Relaxed structures from a DFT study of an adlayer of cod on Al-terminated θ-CuAl2(001)

They can include metastable forms and reference structures, such as a clean host or a free molecule. Learned potentials proposed many of the starting structures, and made any amorphous part.

A slab (Al64C16Cu24H24), relaxed in rev-vdW-DF2 with the first 48 atoms held:
128
Lattice="12.0884 0 0 0 12.0884 0 0 0 27.5" pbc="T T F"
Al 3.979 0.957 6
Al 10.023 0.957 6
Al 0.957 2.065 6
Al 7.001 2.065 6
Al 5.088 3.979 6
Al 11.132 3.979 6
Al 2.065 5.088 6
Al 8.11 5.088 6
Al 3.979 7.001 6
Al 10.023 7.001 6
Al 0.957 8.11 6
Al 7.001 8.11 6
Al 5.088 10.023 6
Al 11.132 10.023 6
Al 2.065 11.132 6
Al 8.11 11.132 6
Cu 0 0 7.218
Cu 6.044 0 7.218
Cu 3.022 3.022 7.218
Cu 9.066 3.022 7.218
Cu 0 6.044 7.218
Cu 6.044 6.044 7.218
Cu 3.022 9.066 7.218
Cu 9.066 9.066 7.218
Al 2.065 0.957 8.435
Al 8.11 0.957 8.435
Al 5.088 2.065 8.435
Al 11.132 2.065 8.435
Al 0.957 3.979 8.435
Al 7.001 3.979 8.435
Al 3.979 5.088 8.435
Al 10.023 5.088 8.435
Al 2.065 7.001 8.435
Al 8.11 7.001 8.435
Al 5.088 8.11 8.435
Al 11.132 8.11 8.435
Al 0.957 10.023 8.435
Al 7.001 10.023 8.435
Al 3.979 11.132 8.435
Al 10.023 11.132 8.435
Cu 0 0 9.653
Cu 6.044 0 9.653
Cu 3.022 3.022 9.653
Cu 9.066 3.022 9.653
Cu 0 6.044 9.653
Cu 6.044 6.044 9.653
Cu 3.022 9.066 9.653
Cu 9.066 9.066 9.653
Al 3.929 0.93 10.759
Al 9.999 0.941 10.784
Al 6.969 2.066 10.812
Al 5.068 3.962 10.832
Al 11.13 3.986 10.793
Al 2.065 5.108 10.808
Al 3.963 6.999 10.812
Al 0.968 8.13 10.775
Al 7.018 8.092 10.813
Al 5.103 10.004 10.829
Al 11.164 10.019 10.781
Al 8.127 11.131 10.796
Al 0.951 2.067 10.853
Al 8.13 5.117 10.904
Al 10.017 6.987 10.934
Al 2.025 11.138 10.901
Cu -0.001 0.021 12.1
Cu 2.97 3.02 12.143
Cu 9.013 3.023 12.112
Cu 6.039 6.012 12.137
Cu 0.001 6.089 12.119
Cu 9.121 9.056 12.124
Cu 6.063 12.059 12.11
Cu 3.019 9.12 12.159
Al 11.432 8.377 13.017
Al 3.883 11.328 12.997
Al 8.148 0.898 13.098
Al 11.099 2.093 13.063
Al 6.821 3.805 13.061
Al 0.89 3.982 13.089
Al 3.883 5.161 13.093
Al 5.109 8.129 13.096
Al 7.012 9.991 13.086
Al 10.036 11.156 13.103
Al 4.96 1.949 13.17
Al 10.173 4.921 13.234
Al 2.052 7.065 13.154
Al 7.897 7.215 13.311
Al 1.894 1.121 13.443
Al 1.147 10.326 13.571
C 9.666 5.567 15.081
C 8.553 6.643 15.144
C 1.445 0.619 15.371
H 10.615 6.058 15.374
H 0.451 1.073 15.54
C 1.288 11.177 15.451
H 8.583 3.759 15.647
H 7.638 6.189 15.578
H 9.87 8.316 15.562
H 8.162 8.684 15.79
H 11.23 11.126 15.781
H 10.329 3.677 15.909
H 2.203 10.73 15.889
C 9.454 4.35 15.993
C 8.924 7.897 15.958
H 3.48 0.949 16.073
H 12.039 9.585 16.087
H 2.42 2.362 16.193
C 0.054 10.678 16.229
C 2.449 1.264 16.332
C 9.234 4.69 17.491
C 9.057 7.722 17.491
H 8.247 5.167 17.603
C 2.221 0.943 17.833
C 0.025 10.94 17.756
H 8.122 7.267 17.863
H 9.106 8.73 17.936
C 10.309 5.59 18.012
C 10.246 6.928 17.962
H 2.481 11.975 18.006
H 9.201 3.745 18.059
C 11.918 0.286 18.163
C 0.805 1.202 18.241
H 11.295 10.335 18.181
H 0.961 10.541 18.186
H 11.119 7.505 18.289
H 10.894 0.59 18.405
H 2.921 1.549 18.432
H 11.231 5.116 18.366
H 0.547 2.226 18.535

A slab (Al64C24Cu24H36), relaxed in rev-vdW-DF2 with the first 48 atoms held:
148
Lattice="12.0884 0 0 0 12.0884 0 0 0 27.5" pbc="T T F"
Al 3.979 0.957 6
Al 10.023 0.957 6
Al 0.957 2.065 6
Al 7.001 2.065 6
Al 5.088 3.979 6
Al 11.132 3.979 6
Al 2.065 5.088 6
Al 8.11 5.088 6
Al 3.979 7.001 6
Al 10.023 7.001 6
Al 0.957 8.11 6
Al 7.001 8.11 6
Al 5.088 10.023 6
Al 11.132 10.023 6
Al 2.065 11.132 6
Al 8.11 11.132 6
Cu 0 0 7.218
Cu 6.044 0 7.218
Cu 3.022 3.022 7.218
Cu 9.066 3.022 7.218
Cu 0 6.044 7.218
Cu 6.044 6.044 7.218
Cu 3.022 9.066 7.218
Cu 9.066 9.066 7.218
Al 2.065 0.957 8.435
Al 8.11 0.957 8.435
Al 5.088 2.065 8.435
Al 11.132 2.065 8.435
Al 0.957 3.979 8.435
Al 7.001 3.979 8.435
Al 3.979 5.088 8.435
Al 10.023 5.088 8.435
Al 2.065 7.001 8.435
Al 8.11 7.001 8.435
Al 5.088 8.11 8.435
Al 11.132 8.11 8.435
Al 0.957 10.023 8.435
Al 7.001 10.023 8.435
Al 3.979 11.132 8.435
Al 10.023 11.132 8.435
Cu 0 0 9.653
Cu 6.044 0 9.653
Cu 3.022 3.022 9.653
Cu 9.066 3.022 9.653
Cu 0 6.044 9.653
Cu 6.044 6.044 9.653
Cu 3.022 9.066 9.653
Cu 9.066 9.066 9.653
Al 7.024 2.041 10.812
Al 0.963 2.069 10.818
Al 5.115 3.948 10.812
Al 11.145 3.982 10.815
Al 2.081 5.103 10.795
Al 3.958 6.986 10.793
Al 0.921 8.147 10.814
Al 6.993 8.101 10.817
Al 5.079 10.016 10.815
Al 11.097 10.054 10.826
Al 3.949 0.918 10.867
Al 9.992 0.931 10.855
Al 8.144 5.122 10.863
Al 9.987 6.976 10.86
Al 2.087 11.17 10.87
Al 8.138 11.159 10.858
Cu 12.069 0.022 12.115
Cu 3.038 3.008 12.111
Cu 9.082 3.028 12.105
Cu 6.044 6.031 12.109
Cu -0.001 6.067 12.111
Cu 2.997 9.085 12.115
Cu 9.04 9.062 12.118
Cu 6.051 12.073 12.111
Al 11.208 2.17 13.041
Al 6.954 3.93 13.045
Al 6.899 9.939 13.03
Al 5.137 2.101 13.063
Al 0.994 4.021 13.106
Al 3.945 5.112 13.099
Al 2.096 6.977 13.102
Al 5.025 8.07 13.112
Al 11.162 8.157 13.063
Al 0.894 9.99 13.066
Al 10.146 4.994 13.212
Al 1.859 1.158 13.29
Al 7.916 1.173 13.283
Al 7.843 7.237 13.333
Al 10.219 10.922 13.309
Al 4.142 10.97 13.271
C 8.471 0.533 15.123
C 2.497 0.588 15.128
C 9.537 5.492 15.085
C 3.539 11.527 15.132
C 9.591 11.551 15.134
C 8.445 6.592 15.156
H 9.086 4.528 15.395
H 7.528 0.055 15.455
H 3.014 1.507 15.468
H 6.607 5.457 15.495
H 8.474 9.718 15.513
H 3.043 10.598 15.485
H 10.505 12.031 15.532
H 8.914 7.495 15.586
H 0.658 11.62 15.626
H 5.25 0.651 15.695
H 11.59 5.062 15.676
H 9.728 2.181 15.778
H 8.002 2.555 15.77
H 11.16 6.769 15.77
H 5.544 11 15.778
C 1.274 0.36 16.029
H 0.627 1.259 15.996
C 8.732 1.759 16.021
C 10.772 5.75 15.97
C 7.216 6.233 16.005
H 10.168 9.652 16.013
C 9.279 10.313 15.99
C 4.787 11.779 16.001
H 6.56 7.122 16.082
H 8.018 4.729 17.346
C 7.527 5.712 17.432
C 8.834 10.601 17.447
H 7.838 11.075 17.422
C 1.589 0.029 17.51
C 10.57 5.573 17.496
C 4.593 11.788 17.537
C 8.634 1.537 17.55
H 2.021 11.104 17.558
H 10.131 4.573 17.662
H 7.655 1.07 17.761
H 4.077 10.853 17.82
H 8.608 2.528 18.035
H 6.572 5.549 17.957
H 11.567 5.553 17.966
H 8.719 9.635 17.963
H 5.592 11.737 18.002
C 3.861 0.893 18.087
C 2.527 1.022 18.116
H 0.636 12.087 18.061
C 9.744 0.729 18.165
C 9.737 6.629 18.172
C 8.397 6.664 18.188
C 9.809 11.479 18.161
H 4.479 1.705 18.485
H 2.09 1.939 18.526
H 10.549 1.294 18.648
H 10.667 10.986 18.633
H 10.286 7.423 18.691
H 7.895 7.484 18.712

A slab (Al64C24Cu24H36), relaxed in rev-vdW-DF2 with the first 48 atoms held:
148
Lattice="12.0884 0 0 0 12.0884 0 0 0 27.5" pbc="T T F"
Al 3.979 0.957 6
Al 10.023 0.957 6
Al 0.957 2.065 6
Al 7.001 2.065 6
Al 5.088 3.979 6
Al 11.132 3.979 6
Al 2.065 5.088 6
Al 8.11 5.088 6
Al 3.979 7.001 6
Al 10.023 7.001 6
Al 0.957 8.11 6
Al 7.001 8.11 6
Al 5.088 10.023 6
Al 11.132 10.023 6
Al 2.065 11.132 6
Al 8.11 11.132 6
Cu 0 0 7.218
Cu 6.044 0 7.218
Cu 3.022 3.022 7.218
Cu 9.066 3.022 7.218
Cu 0 6.044 7.218
Cu 6.044 6.044 7.218
Cu 3.022 9.066 7.218
Cu 9.066 9.066 7.218
Al 2.065 0.957 8.435
Al 8.11 0.957 8.435
Al 5.088 2.065 8.435
Al 11.132 2.065 8.435
Al 0.957 3.979 8.435
Al 7.001 3.979 8.435
Al 3.979 5.088 8.435
Al 10.023 5.088 8.435
Al 2.065 7.001 8.435
Al 8.11 7.001 8.435
Al 5.088 8.11 8.435
Al 11.132 8.11 8.435
Al 0.957 10.023 8.435
Al 7.001 10.023 8.435
Al 3.979 11.132 8.435
Al 10.023 11.132 8.435
Cu 0 0 9.653
Cu 6.044 0 9.653
Cu 3.022 3.022 9.653
Cu 9.066 3.022 9.653
Cu 0 6.044 9.653
Cu 6.044 6.044 9.653
Cu 3.022 9.066 9.653
Cu 9.066 9.066 9.653
Al 3.967 0.935 10.791
Al 9.99 0.919 10.847
Al 0.93 2.09 10.809
Al 6.993 2.059 10.824
Al 5.084 3.974 10.82
Al 11.106 4.005 10.817
Al 8.139 5.107 10.849
Al 0.963 8.116 10.82
Al 7.035 8.078 10.831
Al 5.13 9.985 10.814
Al 11.135 10.027 10.822
Al 2.087 11.146 10.79
Al 2.103 5.12 10.853
Al 3.965 6.963 10.855
Al 10.002 6.968 10.853
Al 8.146 11.14 10.852
Cu 3.027 3.023 12.109
Cu 9.07 3.022 12.111
Cu 0.004 6.034 12.116
Cu 6.047 6.004 12.117
Cu 3.062 9.051 12.108
Cu 9.11 9.058 12.122
Cu 6.065 12.051 12.112
Cu 12.079 12.079 12.116
Al 11.194 2.08 13.044
Al 0.943 3.912 13.045
Al 6.957 3.85 13.043
Al 11.267 8.145 13.042
Al 2.097 0.921 13.094
Al 8.116 0.936 13.131
Al 5.073 1.988 13.102
Al 5.168 8.129 13.063
Al 6.992 9.944 13.077
Al 1.038 10.035 13.096
Al 3.958 11.156 13.099
Al 2.061 7.027 13.153
Al 8.039 7.058 13.2
Al 4.306 4.739 13.39
Al 10.348 4.756 13.39
Al 10.387 10.774 13.419
C 8.724 0.5 15.029
C 2.544 6.463 15.053
C 8.653 6.532 15.07
C 3.643 5.377 15.185
C 9.695 5.391 15.194
C 9.771 11.46 15.217
H 9.226 1.458 15.28
H 1.575 6.022 15.361
H 9.155 7.472 15.377
H 11.474 0.656 15.633
H 2.487 3.562 15.566
H 9.19 4.486 15.595
H 6.809 5.487 15.578
H 4.538 5.86 15.619
H 2.098 8.535 15.57
H 6.87 11.591 15.611
H 6.82 1.264 15.733
H 11.389 6.644 15.718
H 3.804 8.114 15.701
H 9.276 10.577 15.673
H 6.741 7.237 15.818
C 7.47 0.385 15.912
C 7.398 6.353 15.941
C 2.784 7.729 15.901
H 11.672 4.915 15.954
H 11.757 11.041 15.99
C 3.264 4.177 16.066
C 10.912 5.712 16.085
C 10.996 11.843 16.07
H 4.146 3.515 16.171
C 7.748 0.278 17.434
H 1.752 5.024 17.371
C 2.59 7.578 17.43
C 2.735 4.538 17.479
C 7.663 6.139 17.454
C 10.76 0.006 17.58
H 8.104 5.139 17.595
C 10.663 5.847 17.608
H 1.59 7.141 17.601
H 8.192 11.379 17.641
C 9.995 1.258 17.918
C 8.659 1.367 17.903
H 10.143 4.935 17.949
H 2.56 8.591 17.866
H 6.782 0.314 17.966
H 2.57 3.602 18.038
H 6.691 6.139 17.972
C 9.905 7.075 18.032
C 8.57 7.191 18.009
H 10.249 11.208 17.996
H 11.747 0.05 18.068
H 11.646 5.846 18.111
C 3.642 6.774 18.145
H 10.591 2.135 18.195
H 8.2 2.33 18.157
C 3.682 5.436 18.208
H 8.11 8.133 18.328
H 10.503 7.925 18.38
H 4.431 7.345 18.648
H 4.504 4.955 18.751

A slab (Al64C24Cu24H36), relaxed in rev-vdW-DF2 with the first 48 atoms held:
148
Lattice="12.0884 0 0 0 12.0884 0 0 0 27.5" pbc="T T F"
Al 3.979 0.957 6
Al 10.023 0.957 6
Al 0.957 2.065 6
Al 7.001 2.065 6
Al 5.088 3.979 6
Al 11.132 3.979 6
Al 2.065 5.088 6
Al 8.11 5.088 6
Al 3.979 7.001 6
Al 10.023 7.001 6
Al 0.957 8.11 6
Al 7.001 8.11 6
Al 5.088 10.023 6
Al 11.132 10.023 6
Al 2.065 11.132 6
Al 8.11 11.132 6
Cu 0 0 7.218
Cu 6.044 0 7.218
Cu 3.022 3.022 7.218
Cu 9.066 3.022 7.218
Cu 0 6.044 7.218
Cu 6.044 6.044 7.218
Cu 3.022 9.066 7.218
Cu 9.066 9.066 7.218
Al 2.065 0.957 8.435
Al 8.11 0.957 8.435
Al 5.088 2.065 8.435
Al 11.132 2.065 8.435
Al 0.957 3.979 8.435
Al 7.001 3.979 8.435
Al 3.979 5.088 8.435
Al 10.023 5.088 8.435
Al 2.065 7.001 8.435
Al 8.11 7.001 8.435
Al 5.088 8.11 8.435
Al 11.132 8.11 8.435
Al 0.957 10.023 8.435
Al 7.001 10.023 8.435
Al 3.979 11.132 8.435
Al 10.023 11.132 8.435
Cu 0 0 9.653
Cu 6.044 0 9.653
Cu 3.022 3.022 9.653
Cu 9.066 3.022 9.653
Cu 0 6.044 9.653
Cu 6.044 6.044 9.653
Cu 3.022 9.066 9.653
Cu 9.066 9.066 9.653
Al 3.962 0.948 10.791
Al 0.9 2.09 10.772
Al 6.988 2.067 10.831
Al 5.074 3.987 10.809
Al 11.088 3.994 10.811
Al 0.965 8.099 10.8
Al 7.049 8.097 10.834
Al 5.142 9.996 10.811
Al 2.09 11.147 10.785
Al 8.161 11.152 10.752
Al 10.053 0.952 10.888
Al 2.073 5.107 10.906
Al 8.144 5.101 10.863
Al 3.964 6.964 10.886
Al 10.011 6.968 10.863
Al 11.146 10.03 10.852
Cu 12.085 0 12.101
Cu 2.985 3.028 12.108
Cu 6.058 6.046 12.121
Cu 12.069 5.996 12.131
Cu 3.089 9.053 12.11
Cu 9.147 9.068 12.136
Cu 6.033 12.08 12.107
Cu 9.058 2.977 12.156
Al 8.207 0.739 12.999
Al 0.77 3.714 13.005
Al 6.921 3.872 13.05
Al 5.27 8.25 13.047
Al 2.062 0.931 13.09
Al 5.038 2.024 13.111
Al 11.277 8.165 13.052
Al 1.037 10.041 13.086
Al 3.941 11.18 13.088
Al 1.952 7.126 13.213
Al 8.074 7.06 13.203
Al 7.148 10.107 13.167
Al 4.229 4.827 13.325
Al 10.341 4.677 13.42
Al 10.948 1.782 13.541
Al 10.224 10.968 13.473
C 3.579 5.435 15.139
C 2.47 6.515 15.076
C 8.663 6.521 15.078
C 9.686 5.364 15.206
C 10.784 0.955 15.42
H 1.513 6.051 15.388
H 9.179 7.452 15.392
C 10.588 11.514 15.413
H 2.446 3.601 15.493
H 9.166 4.471 15.614
H 6.787 5.521 15.56
H 4.484 5.91 15.561
H 0.849 1.149 15.736
H 11.373 6.615 15.749
H 3.729 8.157 15.743
H 2.014 8.562 15.669
H 11.547 11.018 15.665
H 9.866 1.42 15.828
H 6.768 7.266 15.833
H 11.672 4.887 15.946
C 7.4 6.362 15.94
C 3.231 4.204 15.992
C 2.719 7.755 15.956
H 4.12 3.546 16.054
C 10.905 5.673 16.098
H 9.3 9.904 16.096
H 8.537 11.501 16.114
C 11.99 1.455 16.232
H 11.996 2.562 16.232
C 9.485 10.971 16.334
C 2.738 4.515 17.429
H 1.747 4.994 17.364
C 7.655 6.11 17.449
C 2.563 7.554 17.484
H 8.077 5.099 17.57
C 10.657 5.771 17.622
C 12.053 0.954 17.698
H 1.572 7.101 17.665
H 0.193 11.964 17.691
H 10.129 4.855 17.94
C 9.762 11.048 17.858
H 2.597 3.56 17.962
H 6.68 6.115 17.962
C 8.575 7.132 18.034
H 2.534 8.552 17.953
H 10.734 10.561 18.048
H 11.638 5.749 18.127
C 3.641 6.738 18.145
C 9.908 6.997 18.071
H 0.806 1.459 18.203
C 3.695 5.399 18.163
C 9.744 0.344 18.448
C 10.767 1.209 18.419
H 10.512 7.83 18.445
H 8.127 8.074 18.37
H 9.003 10.433 18.37
H 4.436 7.3 18.647
H 4.535 4.91 18.668
H 8.812 0.654 18.933
H 10.637 2.199 18.872

A slab (Al64C24Cu24H36), relaxed in rev-vdW-DF2 with the first 48 atoms held:
148
Lattice="12.0884 0 0 0 12.0884 0 0 0 27.5" pbc="T T F"
Al 3.979 0.957 6
Al 10.023 0.957 6
Al 0.957 2.065 6
Al 7.001 2.065 6
Al 5.088 3.979 6
Al 11.132 3.979 6
Al 2.065 5.088 6
Al 8.11 5.088 6
Al 3.979 7.001 6
Al 10.023 7.001 6
Al 0.957 8.11 6
Al 7.001 8.11 6
Al 5.088 10.023 6
Al 11.132 10.023 6
Al 2.065 11.132 6
Al 8.11 11.132 6
Cu 0 0 7.218
Cu 6.044 0 7.218
Cu 3.022 3.022 7.218
Cu 9.066 3.022 7.218
Cu 0 6.044 7.218
Cu 6.044 6.044 7.218
Cu 3.022 9.066 7.218
Cu 9.066 9.066 7.218
Al 2.065 0.957 8.435
Al 8.11 0.957 8.435
Al 5.088 2.065 8.435
Al 11.132 2.065 8.435
Al 0.957 3.979 8.435
Al 7.001 3.979 8.435
Al 3.979 5.088 8.435
Al 10.023 5.088 8.435
Al 2.065 7.001 8.435
Al 8.11 7.001 8.435
Al 5.088 8.11 8.435
Al 11.132 8.11 8.435
Al 0.957 10.023 8.435
Al 7.001 10.023 8.435
Al 3.979 11.132 8.435
Al 10.023 11.132 8.435
Cu 0 0 9.653
Cu 6.044 0 9.653
Cu 3.022 3.022 9.653
Cu 9.066 3.022 9.653
Cu 0 6.044 9.653
Cu 6.044 6.044 9.653
Cu 3.022 9.066 9.653
Cu 9.066 9.066 9.653
Al 3.925 0.932 10.754
Al 10.001 0.941 10.785
Al 6.95 2.089 10.81
Al 5.043 3.99 10.825
Al 11.119 3.996 10.805
Al 1.007 8.089 10.817
Al 7.012 8.107 10.803
Al 5.099 10.023 10.832
Al 11.193 9.995 10.771
Al 8.129 11.14 10.791
Al 0.939 2.062 10.851
Al 2.08 5.123 10.863
Al 8.131 5.125 10.886
Al 3.948 6.988 10.871
Al 10.021 6.982 10.912
Al 2.035 11.13 10.895
Cu 6.061 0.006 12.106
Cu 2.948 3.024 12.13
Cu 9.006 3.036 12.11
Cu 6.034 6.039 12.117
Cu 0.016 6.089 12.136
Cu 9.118 9.065 12.107
Cu 0.008 12.083 12.102
Cu 3.037 9.105 12.16
Al 6.827 3.833 13.036
Al 11.339 8.38 13.016
Al 3.894 11.336 13.004
Al 8.153 0.905 13.086
Al 11.056 2.039 13.088
Al 0.827 3.919 13.051
Al 5.191 8.211 13.05
Al 7.059 10.055 13.108
Al 10.035 11.156 13.095
Al 4.946 1.978 13.16
Al 4.059 4.983 13.228
Al 10.21 4.887 13.283
Al 7.936 7.199 13.261
Al 1.891 1.116 13.44
Al 1.772 7.38 13.415
Al 1.161 10.313 13.573
C 3.5 5.542 15.104
C 9.614 5.513 15.113
C 8.523 6.614 15.108
C 2.465 6.693 15.188
C 1.491 0.613 15.376
H 8.47 3.7 15.538
H 3.014 4.607 15.456
H 10.544 5.976 15.491
H 7.578 6.178 15.488
C 1.312 11.172 15.452
H 0.512 1.083 15.584
H 5.535 5 15.649
H 5.231 6.738 15.643
H 2.995 7.59 15.567
H 0.656 5.591 15.697
H 9.866 8.227 15.67
H 8.163 8.678 15.708
H 11.263 11.186 15.843
C 4.784 5.765 15.93
H 2.224 10.71 15.882
H 3.557 0.91 16.001
H 10.171 3.616 16.006
C 9.293 4.291 15.989
C 8.862 7.855 15.955
C 1.273 6.41 16.117
H 0.613 7.299 16.148
H 12.027 9.614 16.103
H 2.519 2.334 16.18
C 2.541 1.233 16.304
C 0.085 10.701 16.255
C 8.888 4.623 17.448
H 7.909 5.129 17.435
C 4.649 5.713 17.471
C 8.807 7.672 17.493
H 2.086 5.007 17.56
C 1.646 6.018 17.57
H 4.153 4.763 17.738
H 7.815 7.257 17.747
C 2.369 0.897 17.81
C 0.12 10.941 17.787
H 5.667 5.654 17.894
H 8.752 3.675 17.995
H 8.847 8.675 17.95
H 2.615 11.922 17.959
C 9.909 5.484 18.12
C 9.897 6.824 18.092
C 3.931 6.877 18.098
C 12.066 0.286 18.222
H 0.716 5.956 18.156
C 2.599 6.994 18.183
H 11.391 10.351 18.236
H 1.062 10.512 18.172
C 0.977 1.179 18.277
H 3.105 1.482 18.387
H 11.059 0.61 18.508
H 10.739 7.363 18.542
H 4.558 7.676 18.507
H 0.754 2.204 18.596
H 10.759 4.97 18.582
H 2.171 7.889 18.648

A slab (Al64C32Cu24H48), relaxed in rev-vdW-DF2 with the first 48 atoms held:
168
Lattice="12.0884 0 0 0 12.0884 0 0 0 27.5" pbc="T T F"
Al 3.979 0.957 6
Al 10.023 0.957 6
Al 0.957 2.065 6
Al 7.001 2.065 6
Al 5.088 3.979 6
Al 11.132 3.979 6
Al 2.065 5.088 6
Al 8.11 5.088 6
Al 3.979 7.001 6
Al 10.023 7.001 6
Al 0.957 8.11 6
Al 7.001 8.11 6
Al 5.088 10.023 6
Al 11.132 10.023 6
Al 2.065 11.132 6
Al 8.11 11.132 6
Cu 0 0 7.218
Cu 6.044 0 7.218
Cu 3.022 3.022 7.218
Cu 9.066 3.022 7.218
Cu 0 6.044 7.218
Cu 6.044 6.044 7.218
Cu 3.022 9.066 7.218
Cu 9.066 9.066 7.218
Al 2.065 0.957 8.435
Al 8.11 0.957 8.435
Al 5.088 2.065 8.435
Al 11.132 2.065 8.435
Al 0.957 3.979 8.435
Al 7.001 3.979 8.435
Al 3.979 5.088 8.435
Al 10.023 5.088 8.435
Al 2.065 7.001 8.435
Al 8.11 7.001 8.435
Al 5.088 8.11 8.435
Al 11.132 8.11 8.435
Al 0.957 10.023 8.435
Al 7.001 10.023 8.435
Al 3.979 11.132 8.435
Al 10.023 11.132 8.435
Cu 0 0 9.653
Cu 6.044 0 9.653
Cu 3.022 3.022 9.653
Cu 9.066 3.022 9.653
Cu 0 6.044 9.653
Cu 6.044 6.044 9.653
Cu 3.022 9.066 9.653
Cu 9.066 9.066 9.653
Al 0.966 2.054 10.823
Al 6.994 2.075 10.806
Al 5.077 3.987 10.822
Al 11.141 3.972 10.807
Al 0.95 8.118 10.807
Al 7.01 8.099 10.823
Al 5.097 10.015 10.806
Al 11.121 10.032 10.823
Al 3.948 0.923 10.85
Al 9.991 0.926 10.85
Al 2.104 5.119 10.852
Al 8.142 5.126 10.852
Al 3.946 6.97 10.85
Al 9.992 6.968 10.851
Al 2.098 11.17 10.852
Al 8.148 11.164 10.852
Cu 6.057 0 12.099
Cu 12.081 0.001 12.115
Cu 3.025 3.013 12.114
Cu 9.068 3.035 12.1
Cu 0.013 6.045 12.101
Cu 6.037 6.046 12.114
Cu 3.024 9.078 12.1
Cu 9.07 9.059 12.115
Al 0.916 3.938 13.04
Al 6.962 3.935 13.039
Al 0.919 9.98 13.04
Al 6.96 9.982 13.04
Al 5.135 2.091 13.05
Al 11.159 2.111 13.051
Al 11.18 8.135 13.052
Al 5.116 8.155 13.05
Al 7.98 1.11 13.22
Al 10.188 4.947 13.232
Al 1.932 7.16 13.228
Al 4.143 10.992 13.228
Al 1.837 1.176 13.32
Al 4.203 4.853 13.321
Al 7.882 7.22 13.318
Al 10.252 10.894 13.327
C 8.496 0.514 15.09
C 2.483 0.553 15.143
C 3.58 5.495 15.142
C 9.587 5.471 15.097
C 2.453 6.559 15.094
C 8.527 6.601 15.141
C 3.543 11.511 15.094
C 9.628 11.546 15.146
H 7.55 0.034 15.412
H 9.108 4.526 15.423
H 1.507 6.083 15.419
H 3.064 10.566 15.417
H 2.983 1.459 15.533
H 4.487 5.992 15.535
H 9.027 7.508 15.528
H 10.533 12.05 15.535
H 2.481 3.658 15.552
H 6.685 5.511 15.556
H 8.542 9.703 15.568
H 0.64 11.552 15.555
H 5.218 0.652 15.734
H 9.718 2.196 15.725
H 7.988 2.546 15.672
H 11.616 4.972 15.695
H 11.262 6.702 15.732
H 3.689 8.231 15.731
H 1.96 8.59 15.692
H 5.573 11.012 15.686
C 1.263 0.25 16.027
C 8.723 1.766 15.96
C 3.272 4.275 16.024
C 10.833 5.707 15.972
C 7.306 6.301 16.025
C 2.693 7.805 15.97
C 9.327 10.33 16.037
C 4.79 11.744 15.969
H 0.619 1.15 16.083
H 4.168 3.626 16.075
H 6.661 7.2 16.073
H 10.228 9.688 16.095
H 8.086 4.835 17.419
H 1.804 5.061 17.414
H 2.046 10.863 17.41
H 7.85 11.115 17.416
C 8.599 1.588 17.493
C 2.802 4.596 17.466
C 10.646 5.596 17.505
C 7.625 5.835 17.469
C 2.578 7.617 17.503
C 8.851 10.658 17.475
C 4.606 11.622 17.501
C 1.585 11.863 17.467
H 7.625 1.11 17.7
H 10.17 4.621 17.717
H 1.6 7.147 17.713
H 4.131 10.646 17.707
H 8.548 2.593 17.946
H 2.685 3.642 18.004
H 11.648 5.552 17.965
H 6.671 5.724 18.007
H 2.539 8.62 17.963
H 8.74 9.707 18.02
H 5.608 11.576 17.959
H 0.632 11.748 18.006
C 9.867 6.71 18.15
C 3.687 6.832 18.15
C 3.827 0.644 18.154
C 2.49 0.725 18.181
C 9.712 0.818 18.151
C 3.76 5.495 18.177
C 8.53 6.79 18.176
C 9.798 11.57 18.184
H 4.413 1.431 18.641
H 10.497 1.41 18.635
H 4.481 7.414 18.633
H 10.453 7.502 18.631
H 2.018 1.575 18.685
H 4.61 5.017 18.677
H 8.057 7.644 18.674
H 10.65 11.103 18.691
